Relaxed point defects in In2O3 (R-3c)

Each is one defect in a periodic cell, named by the atoms that it adds and removes. Nearby atoms may have rearranged, and its site needn't be the most stable one. Unless it was free, the lattice is the bulk crystal's, which may come from another functional.

O in place of one In atom (In23O37, charge -5), loosely relaxed in r2SCAN:
60
Lattice="-2.7538 7.9496 -4.8538 -5.5077 6.3597 4.8538 5.5077 6.3597 4.8538" pbc="T T T"
In -2.703 7.923 -2.632
O -3.201 9.957 -2.251
O -0.973 7.915 -1.359
O -0.792 4.522 -1.182
O -0.777 11.229 -1.177
O -3.851 12.605 -1.137
In -0.109 6.332 -0.302
In -2.877 10.78 -0.305
O -4.547 9.414 -0.161
In -0.018 12.626 0.403
In -5.463 12.734 0.375
In -0.044 3.017 0.524
O -2.16 3.119 1.024
O -4.534 14.509 1.142
O 0.851 4.831 1.238
O 1.156 11.032 1.187
O -7.429 12.51 1.204
O -1.908 12.563 1.241
O 0.806 14.411 1.242
O -1.634 15.894 1.243
O -1.505 6.265 1.316
O 0.851 7.723 1.252
O -1.923 9.835 1.344
O -4.368 11.395 1.509
O -4.703 7.535 1.556
In -5.287 9.502 1.895
In -0.034 9.479 2.047
In 2.754 4.712 2.116
In -2.768 4.827 2.07
In -2.699 14.279 2.126
In -5.463 15.875 2.672
In -0.005 6.232 2.806
In 2.818 11.04 2.792
In 0.107 15.946 2.824
In -2.671 11.186 2.866
O 1.939 12.79 3.506
O 1.615 9.454 3.574
O -3.544 15.713 3.649
O -0.872 17.715 3.601
O -3.521 6.107 3.684
O 1.925 6.126 3.674
O -0.751 8.09 3.656
O -3.847 9.566 3.667
O -0.722 11.028 3.716
O -3.585 12.903 3.748
O -1.132 14.244 3.657
O -3.891 19.013 3.697
O 4.656 8.071 3.777
In -2.713 7.946 4.363
In 2.719 7.894 4.549
In -2.711 17.437 4.546
In 0.213 12.884 4.656
In 0.038 9.558 5.177
In -2.729 14.251 5.229
O -4.183 7.752 5.85
O -1.89 9.374 6.052
O 0.789 11.255 6.118
O -1.887 16.013 6.093
O -1.672 12.677 6.154
In -0.039 12.666 7.793

O in place of one In atom (In23O37, charge -4, atomic moments summing to 0.9 μB), loosely relaxed in r2SCAN:
60
Lattice="-2.7538 7.9496 -4.8538 -5.5077 6.3597 4.8538 5.5077 6.3597 4.8538" pbc="T T T"
In -2.712 7.913 -2.59
O -3.259 9.929 -2.091
O -0.978 7.926 -1.347
O -0.788 4.537 -1.198
O -0.774 11.25 -1.164
O -3.852 12.625 -1.118
In -0.122 6.355 -0.284
O -4.346 9.133 -0.287
In -2.805 10.855 -0.252
In 0.001 12.646 0.409
In -5.474 12.731 0.377
In -0.035 3.069 0.476
O -2.11 3.093 1.041
O 0.848 4.847 1.245
O 1.157 11.032 1.177
O -7.424 12.515 1.201
O -1.913 12.565 1.238
O 0.822 14.432 1.243
O -4.581 14.506 1.153
O -1.634 15.896 1.235
O -1.508 6.263 1.326
O 0.858 7.728 1.252
O -1.914 9.839 1.366
O -4.366 11.276 1.393
O -4.761 7.624 1.469
In -5.357 9.517 2.015
In 2.754 4.722 2.119
In -2.744 4.808 2.086
In -0.027 9.479 2.058
In -2.725 14.285 2.109
In -5.469 15.89 2.703
In -0.005 6.253 2.818
In 2.806 11.035 2.771
In 0.056 15.905 2.795
In -2.675 11.178 2.87
O 1.937 12.761 3.5
O 1.62 9.46 3.586
O -1.147 14.246 3.639
O -3.539 15.716 3.643
O -0.824 17.67 3.627
O -3.548 6.129 3.675
O 1.932 6.133 3.677
O -0.765 8.098 3.672
O 4.668 8.091 3.737
O -3.853 9.569 3.688
O -0.724 11.027 3.722
O -3.609 12.892 3.709
O -3.877 19.032 3.686
In -2.727 7.946 4.41
In 2.731 7.9 4.532
In -2.711 17.451 4.533
In 0.196 12.858 4.612
In 0.033 9.566 5.186
In -2.732 14.248 5.212
O -4.252 7.813 5.911
O -1.896 9.369 6.064
O 0.811 11.273 6.126
O -1.667 12.672 6.129
O -1.871 16.018 6.07
In -0.033 12.684 7.735
